Relaxed structures from a DFT study of an adatom of Ti on the Se face on free-standing monolayer MoSSe (Janus 2H)

They can include metastable forms and reference structures, such as a clean host or a free molecule. Learned potentials proposed many of the starting structures, and made any amorphous part.

A slab (Mo36S36Se36Ti, charge +1, net moment 3 μB), relaxed in HSE06:
109
Lattice="19.289 0 0 -9.6445 16.7047 0 0 0 19" pbc="T T F"
Ti 17.683 0.928 6.928
Se -0.013 1.848 8.881
Se 16.088 1.849 8.881
Se 3.229 1.855 8.855
Se 6.435 1.855 8.859
Se 9.64 1.855 8.858
Se 12.846 1.856 8.854
Se -1.607 4.643 8.868
Se 4.828 4.643 8.856
Se 8.037 4.641 8.858
Se 11.247 4.643 8.856
Se 1.614 4.653 8.855
Se 14.461 4.653 8.855
Se -3.215 7.428 8.863
Se 0.001 7.428 8.863
Se 3.217 7.429 8.859
Se 6.431 7.424 8.858
Se 9.644 7.424 8.858
Se 12.858 7.429 8.859
Se -4.82 10.21 8.863
Se -1.607 10.21 8.865
Se 1.606 10.21 8.862
Se 4.82 10.205 8.859
Se 8.037 10.203 8.856
Se 11.255 10.205 8.859
Se -6.427 12.991 8.863
Se -3.214 12.992 8.865
Se 0 12.992 8.865
Se 3.213 12.991 8.863
Se 6.423 12.981 8.855
Se 9.653 12.981 8.855
Se -8.035 15.776 8.868
Se -4.819 15.775 8.863
Se -1.607 15.775 8.863
Se 1.605 15.776 8.863
Se 4.821 15.776 8.868
Se 8.038 15.792 8.881
Mo 3.217 0.002 10.544
Mo 6.431 0.002 10.545
Mo 9.644 0.002 10.544
Mo 12.858 0.002 10.544
Mo 1.62 2.791 10.53
Mo 4.827 2.787 10.539
Mo 8.038 2.786 10.542
Mo 11.248 2.787 10.539
Mo 14.455 2.791 10.53
Mo 0.003 5.569 10.544
Mo 3.219 5.571 10.539
Mo 6.432 5.569 10.541
Mo 9.643 5.569 10.541
Mo 12.856 5.571 10.539
Mo 16.072 5.568 10.544
Mo -4.824 8.353 10.545
Mo -1.607 8.352 10.547
Mo 1.61 8.353 10.544
Mo 4.824 8.351 10.542
Mo 8.037 8.351 10.541
Mo 11.25 8.352 10.543
Mo -6.43 11.135 10.545
Mo -3.215 11.136 10.548
Mo 0.001 11.136 10.548
Mo 3.216 11.135 10.544
Mo 6.43 11.132 10.539
Mo 9.645 11.132 10.54
Mo -4.822 13.921 10.547
Mo -1.607 13.921 10.548
Mo 1.609 13.921 10.547
Mo 4.824 13.918 10.544
Mo 8.038 13.907 10.53
Mo 11.251 13.918 10.545
Mo -1.607 2.798 10.567
Mo -9.632 16.698 10.568
Mo 6.418 16.698 10.567
S 0.015 1.865 12.064
S 3.218 1.865 12.055
S 6.431 1.86 12.059
S 9.644 1.859 12.059
S 12.857 1.865 12.055
S 16.06 1.865 12.064
S 1.617 4.639 12.055
S 4.825 4.642 12.057
S 8.038 4.642 12.059
S 11.25 4.642 12.057
S 14.458 4.639 12.055
S -1.607 4.655 12.071
S -3.217 7.424 12.061
S 0.003 7.424 12.061
S 3.218 7.423 12.059
S 6.431 7.424 12.059
S 9.643 7.423 12.059
S 12.856 7.423 12.059
S -4.824 10.207 12.062
S -1.607 10.208 12.064
S 1.61 10.207 12.062
S 4.825 10.206 12.059
S 8.037 10.205 12.057
S 11.25 10.206 12.059
S -6.431 12.99 12.062
S -3.215 12.993 12.064
S 0.001 12.993 12.064
S 3.217 12.99 12.061
S 6.436 12.986 12.055
S 9.639 12.986 12.055
S -8.024 15.77 12.072
S -4.821 15.78 12.062
S -1.607 15.779 12.062
S 1.607 15.78 12.061
S 4.811 15.77 12.071
S 8.037 15.76 12.064

A slab (Mo36S36Se36Ti, net moment 4 μB), relaxed in HSE06:
109
Lattice="19.289 0 0 -9.6445 16.7047 0 0 0 19" pbc="T T F"
Ti 0.097 0.055 7.049
Se -0.024 1.981 8.625
Se -7.94 15.693 8.625
Se 7.989 15.748 8.632
Se 3.233 1.866 8.676
Se 6.443 1.856 8.723
Se 9.645 1.856 8.739
Se 12.845 1.863 8.735
Se 16.043 1.881 8.698
Se 8.04 4.642 8.739
Se 11.249 4.643 8.747
Se -1.629 4.67 8.729
Se 1.615 4.679 8.711
Se 4.829 4.652 8.723
Se 14.455 4.655 8.741
Se -3.219 7.433 8.749
Se -0.004 7.437 8.738
Se 3.216 7.437 8.734
Se 6.43 7.424 8.739
Se 9.646 7.42 8.747
Se -4.817 10.2 8.749
Se -1.606 10.209 8.748
Se 1.606 10.212 8.742
Se 4.82 10.206 8.736
Se 8.036 10.193 8.735
Se 11.259 10.191 8.742
Se -6.414 12.959 8.729
Se -3.206 12.982 8.738
Se 0.002 12.99 8.742
Se 3.212 12.991 8.733
Se 6.425 12.974 8.719
Se 9.651 12.953 8.698
Se -4.785 15.763 8.711
Se -1.596 15.771 8.735
Se 1.604 15.776 8.736
Se 4.804 15.781 8.719
Se 12.859 7.424 8.752
Mo 0.028 0.015 10.296
Mo 3.226 0.006 10.358
Mo 6.436 -0.001 10.407
Mo 9.646 -0.001 10.421
Mo 12.856 0.002 10.413
Mo 16.066 0.032 10.381
Mo 1.619 2.79 10.358
Mo 4.821 2.783 10.391
Mo 8.035 2.784 10.417
Mo 11.246 2.785 10.425
Mo 14.457 2.79 10.412
Mo 17.642 2.795 10.398
Mo -0.001 5.571 10.406
Mo 3.218 5.574 10.407
Mo 6.429 5.567 10.417
Mo 9.641 5.566 10.429
Mo 12.854 5.57 10.432
Mo 16.067 5.577 10.426
Mo 8.035 8.347 10.425
Mo 11.25 8.347 10.432
Mo -4.823 8.352 10.436
Mo -1.607 8.354 10.43
Mo 1.608 8.355 10.422
Mo 4.823 8.353 10.421
Mo -3.213 11.135 10.43
Mo 0.003 11.138 10.428
Mo 3.218 11.139 10.42
Mo 6.43 11.133 10.413
Mo 9.645 11.125 10.412
Mo 12.863 11.125 10.427
Mo -4.82 13.918 10.407
Mo -1.605 13.92 10.422
Mo 1.611 13.922 10.42
Mo 4.83 13.925 10.401
Mo 8.061 13.897 10.381
Mo 11.242 13.881 10.399
S -0.002 1.835 11.849
S -8.055 15.786 11.85
S 8.079 15.801 11.838
S 3.202 1.849 11.884
S 6.417 1.856 11.921
S 9.638 1.855 11.938
S 12.858 1.854 11.933
S 16.068 1.852 11.916
S -1.608 4.634 11.927
S 1.608 4.621 11.906
S 4.816 4.629 11.921
S 8.03 4.636 11.938
S 11.246 4.637 11.946
S 14.464 4.637 11.941
S -3.213 7.425 11.95
S 0.004 7.417 11.936
S 3.216 7.421 11.934
S 6.426 7.42 11.938
S 9.639 7.421 11.946
S -4.821 10.209 11.95
S -1.604 10.21 11.946
S 1.613 10.21 11.94
S 4.826 10.212 11.936
S 8.035 10.208 11.933
S 11.247 10.207 11.941
S -6.435 12.994 11.928
S -3.219 12.999 11.937
S 0.004 12.996 11.94
S 3.229 13 11.929
S 6.449 13.004 11.912
S 9.638 12.989 11.917
S -4.838 15.786 11.906
S -1.61 15.779 11.934
S 1.612 15.778 11.936
S 4.842 15.787 11.912
S 12.857 7.423 11.951

A slab (Mo36S36Se36Ti, net moment 4 μB), relaxed in HSE06:
109
Lattice="19.289 0 0 -9.6445 16.7047 0 0 0 19" pbc="T T F"
Ti -0.001 0.002 6.96
Se 0 1.879 8.805
Se 3.228 1.863 8.819
Se 6.436 1.858 8.838
Se 9.645 1.856 8.84
Se 12.853 1.858 8.838
Se 16.062 1.864 8.819
Se -1.614 4.648 8.838
Se 1.614 4.647 8.838
Se 4.827 4.645 8.838
Se 8.039 4.641 8.84
Se 11.251 4.641 8.84
Se 14.462 4.645 8.838
Se -3.216 7.427 8.84
Se 0 7.427 8.839
Se 3.216 7.427 8.84
Se 6.43 7.424 8.84
Se 9.645 7.423 8.84
Se 12.859 7.424 8.84
Se -4.821 10.206 8.84
Se -1.607 10.209 8.84
Se 1.607 10.209 8.84
Se 4.821 10.206 8.84
Se 8.035 10.202 8.838
Se 11.254 10.202 8.838
Se -6.427 12.983 8.838
Se -3.213 12.991 8.839
Se 0 12.992 8.84
Se 3.213 12.991 8.839
Se 6.427 12.983 8.838
Se 9.645 12.978 8.819
Se -8.017 15.765 8.805
Se -4.813 15.778 8.838
Se -1.605 15.776 8.84
Se 1.605 15.776 8.84
Se 4.813 15.778 8.838
Se 8.017 15.765 8.804
Mo 0 -0.001 10.499
Mo 3.222 0.02 10.515
Mo 6.434 0.001 10.521
Mo 9.645 0 10.523
Mo 12.855 0.001 10.521
Mo 16.067 0.02 10.515
Mo 1.629 2.781 10.515
Mo 4.826 2.786 10.517
Mo 8.039 2.786 10.523
Mo 11.25 2.786 10.522
Mo 14.463 2.786 10.517
Mo 17.66 2.781 10.515
Mo -3.218 5.571 10.521
Mo 0 5.568 10.517
Mo 3.218 5.571 10.522
Mo 6.432 5.569 10.523
Mo 9.645 5.568 10.523
Mo 12.857 5.569 10.523
Mo 8.037 8.35 10.523
Mo 11.252 8.35 10.523
Mo -4.822 8.352 10.523
Mo -1.607 8.353 10.522
Mo 1.607 8.353 10.522
Mo 4.823 8.352 10.524
Mo -6.429 11.132 10.522
Mo -3.214 11.137 10.522
Mo 0 11.137 10.523
Mo 3.215 11.137 10.522
Mo 6.429 11.132 10.522
Mo 9.644 11.132 10.517
Mo -4.823 13.921 10.517
Mo -1.607 13.92 10.522
Mo 1.607 13.92 10.522
Mo 4.823 13.921 10.517
Mo 8.051 13.903 10.515
Mo 11.238 13.903 10.515
S 0 1.85 12.015
S 3.221 1.86 12.036
S 6.43 1.858 12.036
S 9.645 1.856 12.039
S 12.859 1.858 12.036
S 16.068 1.86 12.035
S -1.609 4.636 12.032
S 1.609 4.636 12.032
S 4.824 4.64 12.037
S 8.038 4.64 12.04
S 11.252 4.641 12.039
S 14.465 4.64 12.036
S -3.215 7.425 12.039
S 0 7.421 12.037
S 3.215 7.425 12.039
S 6.43 7.424 12.039
S 9.645 7.423 12.04
S 12.859 7.424 12.039
S -4.822 10.208 12.039
S -1.607 10.208 12.039
S 1.607 10.208 12.039
S 4.822 10.208 12.039
S 8.038 10.207 12.037
S 11.25 10.207 12.037
S -6.434 12.993 12.032
S -3.217 12.994 12.037
S 0 12.993 12.039
S 3.217 12.994 12.037
S 6.434 12.993 12.032
S 9.644 12.985 12.036
S -8.042 15.779 12.015
S -4.825 15.78 12.032
S -1.607 15.776 12.039
S 1.607 15.776 12.039
S 4.825 15.78 12.032
S 8.042 15.78 12.015

A slab (Mo36S36Se36Ti, net moment 2 μB), relaxed in HSE06:
109
Lattice="19.289 0 0 -9.6445 16.7047 0 0 0 19" pbc="T T F"
Ti -9.625 16.67 7.021
Se 0 2.008 8.629
Se 3.237 1.873 8.726
Se 16.053 1.876 8.729
Se 1.624 4.691 8.748
Se 9.646 12.928 8.734
Se -6.41 12.96 8.75
Se -7.984 15.718 8.723
Se 7.986 15.724 8.715
Se 6.442 1.857 8.769
Se 9.646 1.854 8.779
Se 12.85 1.857 8.77
Se 8.041 4.638 8.779
Se 11.251 4.638 8.78
Se -1.623 4.69 8.75
Se 4.832 4.652 8.765
Se 14.459 4.652 8.768
Se -3.216 7.44 8.773
Se 0.001 7.448 8.768
Se 3.219 7.441 8.771
Se 6.43 7.419 8.777
Se 9.646 7.413 8.78
Se 12.862 7.419 8.779
Se -4.814 10.201 8.775
Se -1.604 10.217 8.778
Se 1.607 10.217 8.778
Se 4.817 10.202 8.773
Se 8.032 10.18 8.77
Se 11.26 10.18 8.771
Se -3.208 12.991 8.775
Se 0.002 12.996 8.78
Se 3.212 12.992 8.775
Se 6.414 12.962 8.75
Se -4.803 15.775 8.759
Se -1.601 15.776 8.777
Se 1.604 15.776 8.777
Se 4.806 15.777 8.761
Mo 0.001 0.119 10.34
Mo 3.219 0.022 10.414
Mo 16.074 0.024 10.416
Mo -1.617 2.809 10.408
Mo 1.618 2.809 10.403
Mo 4.823 2.788 10.437
Mo 14.468 2.789 10.44
Mo 0.001 5.583 10.436
Mo 3.222 5.583 10.447
Mo 9.646 11.107 10.447
Mo 8.053 13.847 10.422
Mo 11.242 13.84 10.425
Mo -4.829 13.92 10.443
Mo 4.832 13.921 10.443
Mo 6.432 0.001 10.452
Mo 9.646 0 10.463
Mo 12.86 0.001 10.453
Mo 8.039 2.782 10.46
Mo 11.252 2.782 10.461
Mo -3.22 5.583 10.45
Mo 6.432 5.565 10.459
Mo 9.646 5.562 10.464
Mo 12.86 5.565 10.46
Mo 8.036 8.338 10.461
Mo 11.255 8.339 10.462
Mo -4.82 8.352 10.462
Mo -1.606 8.36 10.458
Mo 1.609 8.36 10.457
Mo 4.823 8.352 10.46
Mo -6.421 11.125 10.452
Mo -3.214 11.137 10.46
Mo 0.002 11.142 10.463
Mo 3.217 11.138 10.459
Mo 6.425 11.125 10.451
Mo -1.607 13.923 10.461
Mo 1.61 13.923 10.461
S 0.002 1.888 11.914
S 3.2 1.86 11.933
S 16.091 1.86 11.936
S -1.607 4.643 11.948
S 1.61 4.641 11.945
S -8.09 15.783 11.868
S 8.093 15.785 11.869
S 6.42 1.857 11.966
S 9.645 1.855 11.978
S 12.871 1.857 11.968
S 4.818 4.635 11.965
S 8.035 4.635 11.978
S 11.255 4.636 11.979
S 14.473 4.636 11.967
S -3.211 7.428 11.976
S 0.002 7.425 11.969
S 3.215 7.428 11.974
S 6.428 7.418 11.977
S 9.645 7.417 11.979
S 12.863 7.418 11.978
S -4.82 10.208 11.977
S -1.607 10.213 11.978
S 1.61 10.213 11.977
S 4.823 10.208 11.975
S 8.034 10.197 11.969
S 11.257 10.197 11.969
S -6.436 12.984 11.963
S -3.224 12.999 11.97
S 0.002 12.998 11.979
S 3.228 12.999 11.969
S 6.442 12.986 11.96
S 9.644 12.965 11.953
S -4.847 15.787 11.951
S -1.612 15.779 11.976
S 1.614 15.779 11.977
S 4.85 15.787 11.951

A slab (Mo36S36Se36Ti, charge -1, net moment 5 μB), relaxed in r2SCAN+rVV10:
109
Lattice="19.4219 0 0 -9.7109 16.8198 0 0 0 19" pbc="T T F"
Ti 16.186 0 7.09
Se 16.187 1.976 8.535
Se 4.762 15.831 8.534
Se 8.186 15.832 8.538
Se 0.019 1.879 8.644
Se 12.93 1.879 8.641
Se 6.474 13.061 8.642
Se 3.248 1.871 8.686
Se 6.475 1.869 8.696
Se 9.702 1.87 8.686
Se -1.605 4.695 8.67
Se 1.626 4.68 8.686
Se 4.858 4.673 8.698
Se 8.091 4.673 8.698
Se 11.323 4.68 8.686
Se 14.554 4.694 8.67
Se -3.237 7.483 8.684
Se 0.002 7.482 8.69
Se 3.238 7.475 8.696
Se 6.474 7.473 8.698
Se 9.711 7.475 8.696
Se 12.947 7.483 8.689
Se -4.853 10.28 8.691
Se -1.619 10.28 8.691
Se 1.614 10.274 8.69
Se 4.853 10.269 8.687
Se 8.096 10.269 8.686
Se 11.335 10.274 8.69
Se -6.466 13.078 8.685
Se -3.236 13.08 8.691
Se -0.006 13.078 8.685
Se 3.226 13.06 8.671
Se 9.725 13.059 8.67
Se -8.066 15.885 8.67
Se -4.848 15.883 8.69
Se -1.624 15.883 8.69
Se 1.594 15.885 8.67
Mo 0.017 0.019 10.344
Mo 12.933 0.021 10.344
Mo 16.185 -0.001 10.274
Mo -1.593 2.808 10.344
Mo 14.541 2.806 10.342
Mo 4.867 13.992 10.345
Mo 8.084 13.992 10.343
Mo 1.62 2.804 10.367
Mo 4.858 2.803 10.386
Mo 8.092 2.803 10.386
Mo 11.329 2.804 10.366
Mo -3.236 5.607 10.362
Mo 0.002 5.613 10.376
Mo 3.238 5.607 10.386
Mo 6.475 5.606 10.39
Mo 9.711 5.608 10.386
Mo 12.947 5.613 10.375
Mo -4.854 8.412 10.38
Mo -1.619 8.412 10.38
Mo 1.618 8.411 10.385
Mo 4.856 8.408 10.386
Mo 8.094 8.408 10.386
Mo 11.331 8.411 10.385
Mo -6.471 11.213 10.38
Mo -3.236 11.213 10.383
Mo -0.002 11.213 10.38
Mo 3.233 11.209 10.376
Mo 6.475 11.211 10.367
Mo 9.716 11.208 10.376
Mo -8.09 14.015 10.363
Mo -4.853 14.014 10.38
Mo -1.619 14.014 10.38
Mo 1.618 14.016 10.362
Mo -6.467 16.818 10.376
Mo -3.236 16.818 10.385
Mo -0.005 16.817 10.376
S 16.185 1.842 11.811
S 4.879 15.899 11.812
S 8.07 15.898 11.812
S -0.004 1.866 11.876
S 3.23 1.867 11.899
S 6.475 1.866 11.909
S 9.719 1.867 11.898
S 12.954 1.867 11.876
S -1.621 4.661 11.883
S 1.614 4.667 11.899
S 4.854 4.671 11.91
S 8.096 4.67 11.91
S 11.335 4.667 11.898
S 14.57 4.66 11.882
S -3.237 7.468 11.898
S -0.003 7.475 11.905
S 3.236 7.476 11.909
S 6.475 7.478 11.91
S 9.714 7.476 11.908
S 12.952 7.475 11.905
S -4.854 10.279 11.905
S -1.618 10.279 11.905
S 1.618 10.282 11.905
S 4.858 10.285 11.899
S 8.091 10.285 11.899
S 11.331 10.281 11.905
S -6.479 13.085 11.898
S -3.236 13.081 11.906
S 0.007 13.086 11.898
S 3.246 13.091 11.884
S 6.476 13.087 11.877
S 9.703 13.09 11.883
S -8.103 15.888 11.883
S -4.857 15.882 11.905
S -1.616 15.882 11.905
S 1.631 15.888 11.883

A slab (Mo36S36Se36Ti, charge -1, net moment 1 μB), relaxed in r2SCAN+rVV10:
109
Lattice="19.4219 0 0 -9.7109 16.8198 0 0 0 19" pbc="T T F"
Ti 17.803 0.935 7.275
Se 0.237 2.006 8.142
Se 15.947 2.006 8.141
Se 8.092 15.611 8.141
Se 3.31 1.877 8.438
Se 12.875 1.876 8.437
Se -1.617 4.683 8.418
Se 1.663 4.731 8.438
Se 14.524 4.731 8.438
Se 6.444 13.014 8.438
Se 9.741 13.016 8.438
Se -8.083 15.881 8.418
Se 4.847 15.879 8.42
Se 6.492 1.874 8.49
Se 9.694 1.873 8.49
Se 4.88 4.685 8.491
Se 8.093 4.676 8.513
Se 11.306 4.685 8.491
Se -3.24 7.496 8.453
Se 0.004 7.496 8.453
Se 3.251 7.488 8.49
Se 6.478 7.473 8.513
Se 9.707 7.473 8.513
Se 12.935 7.488 8.49
Se -4.854 10.279 8.479
Se -1.618 10.284 8.475
Se 1.617 10.279 8.479
Se 4.851 10.261 8.491
Se 8.093 10.251 8.491
Se 11.334 10.261 8.49
Se -6.457 13.069 8.454
Se -3.232 13.079 8.475
Se -0.004 13.079 8.476
Se 3.221 13.068 8.454
Se -4.835 15.878 8.453
Se -1.618 15.883 8.479
Se 1.599 15.877 8.454
Mo 16.258 0.04 10.014
Mo 19.35 0.041 10.015
Mo 17.805 2.721 10.013
Mo 3.247 0.007 10.119
Mo 12.938 0.006 10.12
Mo 1.662 2.828 10.092
Mo 14.523 2.827 10.091
Mo 0.012 5.612 10.119
Mo 16.175 5.611 10.119
Mo 4.856 14.004 10.121
Mo 8.092 13.967 10.092
Mo 11.329 14.005 10.12
Mo 4.868 2.808 10.171
Mo 8.093 2.801 10.194
Mo 11.317 2.808 10.171
Mo 3.248 5.614 10.171
Mo 6.477 5.607 10.202
Mo 9.709 5.607 10.202
Mo 12.938 5.614 10.171
Mo -4.85 8.412 10.168
Mo -1.618 8.407 10.155
Mo 1.614 8.412 10.168
Mo 4.854 8.411 10.194
Mo 8.093 8.407 10.202
Mo 11.332 8.411 10.194
Mo -6.469 11.216 10.168
Mo -3.236 11.213 10.169
Mo 0 11.213 10.169
Mo 3.233 11.216 10.168
Mo 6.472 11.2 10.172
Mo 9.713 11.2 10.171
Mo -4.857 14.017 10.155
Mo -1.618 14.015 10.169
Mo 1.62 14.017 10.155
Mo -3.237 16.814 10.168
Mo 0.001 16.814 10.168
S -0.009 1.863 11.534
S 16.196 1.863 11.533
S 8.093 15.896 11.535
S -1.617 4.586 11.573
S -8.166 15.928 11.573
S 4.93 15.928 11.573
S 3.218 1.863 11.652
S 6.468 1.857 11.703
S 9.717 1.857 11.703
S 12.968 1.863 11.652
S 1.605 4.657 11.652
S 4.848 4.667 11.71
S 8.093 4.666 11.725
S 11.339 4.667 11.71
S 14.582 4.657 11.652
S -3.228 7.452 11.673
S -0.008 7.452 11.673
S 3.224 7.476 11.703
S 6.47 7.478 11.725
S 9.717 7.478 11.724
S 12.962 7.476 11.703
S -4.851 10.281 11.693
S -1.618 10.271 11.687
S 1.615 10.28 11.693
S 4.849 10.29 11.703
S 8.093 10.288 11.71
S 11.337 10.29 11.703
S -6.489 13.101 11.673
S -3.243 13.085 11.687
S 0.006 13.085 11.687
S 3.252 13.1 11.673
S 6.48 13.102 11.653
S 9.706 13.102 11.652
S -4.879 15.889 11.673
S -1.618 15.881 11.693
S 1.643 15.889 11.673

A slab (Mo36S36Se36Ti, charge -1, net moment 3 μB), relaxed in r2SCAN+rVV10:
109
Lattice="19.4219 0 0 -9.7109 16.8198 0 0 0 19" pbc="T T F"
Ti 6.473 16.715 7.033
Se 4.751 15.852 8.648
Se 0.032 1.878 8.711
Se 3.252 1.872 8.749
Se 9.696 1.872 8.747
Se 12.917 1.878 8.709
Se 16.19 1.91 8.656
Se -1.605 4.684 8.724
Se 1.631 4.678 8.741
Se 11.319 4.677 8.739
Se 14.557 4.683 8.723
Se -3.236 7.478 8.736
Se 0.002 7.478 8.74
Se 3.238 7.474 8.743
Se 6.475 7.471 8.744
Se 9.711 7.474 8.742
Se 12.947 7.478 8.739
Se -4.852 10.279 8.744
Se -1.621 10.278 8.745
Se 1.611 10.272 8.74
Se 4.852 10.269 8.729
Se 8.098 10.269 8.729
Se 11.339 10.273 8.738
Se -6.463 13.081 8.743
Se -0.011 13.08 8.743
Se 3.212 13.061 8.719
Se 6.475 13.066 8.689
Se 9.737 13.061 8.718
Se -8.061 15.889 8.737
Se 1.585 15.888 8.735
Se 8.191 15.858 8.655
Se 6.474 1.87 8.756
Se 4.86 4.672 8.752
Se 8.089 4.672 8.751
Se -3.237 13.082 8.751
Se -4.847 15.887 8.754
Se -1.627 15.886 8.754
Mo 6.476 16.8 10.333
Mo 0.023 0.022 10.419
Mo 3.246 0.002 10.438
Mo 6.475 0.003 10.447
Mo 9.702 0.002 10.44
Mo 12.92 0.022 10.416
Mo -1.591 2.796 10.398
Mo 1.625 2.808 10.428
Mo 4.861 2.807 10.445
Mo 8.089 2.807 10.442
Mo 11.324 2.807 10.426
Mo 14.544 2.794 10.397
Mo 0.005 5.607 10.427
Mo 3.241 5.61 10.436
Mo 6.475 5.609 10.44
Mo 9.709 5.611 10.436
Mo 12.946 5.606 10.422
Mo 16.186 5.6 10.413
Mo -4.853 8.406 10.43
Mo -1.619 8.407 10.429
Mo 1.62 8.408 10.432
Mo 4.856 8.411 10.43
Mo 8.094 8.411 10.427
Mo 11.329 8.409 10.431
Mo -6.473 11.212 10.431
Mo -3.236 11.21 10.437
Mo -0.002 11.212 10.434
Mo 3.236 11.208 10.419
Mo 6.475 11.215 10.406
Mo 9.715 11.208 10.421
Mo -8.089 14.017 10.421
Mo -4.855 14.016 10.441
Mo -1.619 14.015 10.439
Mo 1.615 14.018 10.421
Mo 4.857 14.006 10.381
Mo 8.093 14.007 10.378
S 16.188 1.834 11.872
S -0.001 1.876 11.94
S 12.951 1.875 11.937
S -1.62 4.655 11.931
S 11.333 4.674 11.949
S 14.568 4.655 11.928
S -3.235 7.462 11.944
S 12.949 7.47 11.949
S 1.624 10.28 11.949
S 4.862 10.289 11.939
S 8.087 10.286 11.938
S 11.328 10.279 11.949
S 3.25 13.087 11.927
S 6.477 13.093 11.909
S 9.697 13.089 11.927
S -8.094 15.887 11.948
S 1.622 15.887 11.948
S 4.869 15.895 11.878
S 8.077 15.892 11.881
S 3.235 1.872 11.959
S 6.477 1.872 11.967
S 9.713 1.875 11.958
S 1.62 4.674 11.952
S 4.856 4.679 11.962
S 8.093 4.677 11.961
S -0.001 7.473 11.95
S 3.239 7.479 11.954
S 6.476 7.483 11.953
S 9.71 7.481 11.953
S -4.857 10.274 11.953
S -1.618 10.272 11.954
S -6.481 13.08 11.952
S -3.236 13.078 11.96
S 0.006 13.083 11.952
S -4.856 15.885 11.965
S -1.619 15.882 11.964

A slab (Mo36S36Se36Ti, charge -1, net moment 5 μB), relaxed in HSE06:
109
Lattice="19.289 0 0 -9.6445 16.7047 0 0 0 19" pbc="T T F"
Ti 16.073 0.002 7.099
Se 16.074 1.985 8.534
Se 4.71 15.712 8.53
Se 8.148 15.713 8.532
Se 0.024 1.87 8.646
Se 12.836 1.87 8.646
Se 6.43 12.965 8.644
Se 3.228 1.858 8.692
Se 6.43 1.856 8.702
Se 9.632 1.858 8.692
Se 1.616 4.65 8.692
Se 4.825 4.641 8.704
Se 8.035 4.641 8.704
Se 11.244 4.65 8.692
Se -1.593 4.664 8.677
Se 14.453 4.664 8.677
Se -3.214 7.433 8.691
Se 0.002 7.432 8.696
Se 3.215 7.424 8.702
Se 6.43 7.421 8.704
Se 9.645 7.424 8.702
Se 12.858 7.432 8.696
Se -4.82 10.209 8.698
Se -1.609 10.209 8.698
Se 1.602 10.203 8.696
Se 4.818 10.196 8.691
Se 8.042 10.196 8.691
Se 11.258 10.203 8.695
Se -6.421 12.988 8.69
Se -3.215 12.99 8.697
Se -0.008 12.988 8.69
Se 3.201 12.968 8.676
Se 9.659 12.968 8.675
Se -8.009 15.777 8.676
Se -4.814 15.774 8.696
Se -1.615 15.774 8.696
Se 1.58 15.777 8.676
Mo 0.021 0.025 10.337
Mo 12.839 0.025 10.338
Mo 16.074 0 10.269
Mo -1.575 2.789 10.338
Mo 14.435 2.789 10.338
Mo 4.834 13.89 10.337
Mo 8.026 13.891 10.336
Mo 1.612 2.786 10.362
Mo 4.825 2.784 10.383
Mo 8.035 2.784 10.383
Mo 11.248 2.786 10.363
Mo -3.214 5.57 10.36
Mo 0.003 5.576 10.374
Mo 3.217 5.57 10.383
Mo 6.43 5.568 10.387
Mo 9.643 5.57 10.383
Mo 12.857 5.576 10.374
Mo 4.822 8.35 10.383
Mo 8.038 8.35 10.383
Mo -4.821 8.354 10.379
Mo -1.608 8.354 10.379
Mo 1.606 8.353 10.383
Mo 11.254 8.353 10.382
Mo -6.427 11.136 10.378
Mo -3.215 11.136 10.381
Mo -0.002 11.136 10.378
Mo 3.21 11.13 10.373
Mo 6.43 11.131 10.361
Mo 9.65 11.13 10.372
Mo -8.035 13.919 10.358
Mo -4.821 13.919 10.378
Mo -1.609 13.919 10.378
Mo 1.606 13.919 10.359
Mo -6.421 16.703 10.373
Mo -3.215 16.702 10.383
Mo -0.008 16.703 10.373
S 16.075 1.83 11.8
S 4.845 15.789 11.799
S 8.015 15.789 11.799
S -0.003 1.853 11.862
S 3.209 1.854 11.889
S 6.43 1.854 11.899
S 9.65 1.854 11.889
S 12.863 1.854 11.863
S -1.608 4.627 11.872
S 1.604 4.636 11.889
S 4.821 4.639 11.901
S 8.039 4.639 11.901
S 11.256 4.636 11.889
S 14.468 4.627 11.872
S -3.215 7.417 11.889
S -0.003 7.424 11.896
S 3.213 7.425 11.899
S 6.43 7.426 11.9
S 9.647 7.425 11.899
S 12.863 7.424 11.896
S -4.822 10.209 11.896
S -1.608 10.209 11.896
S 1.606 10.211 11.896
S 4.825 10.214 11.888
S 8.036 10.214 11.888
S 11.254 10.211 11.895
S -6.436 12.996 11.888
S -3.215 12.992 11.896
S 0.007 12.996 11.889
S 3.226 13 11.871
S 6.43 12.997 11.861
S 9.634 13 11.871
S -8.049 15.782 11.871
S -4.824 15.774 11.896
S -1.606 15.774 11.896
S 1.62 15.782 11.871
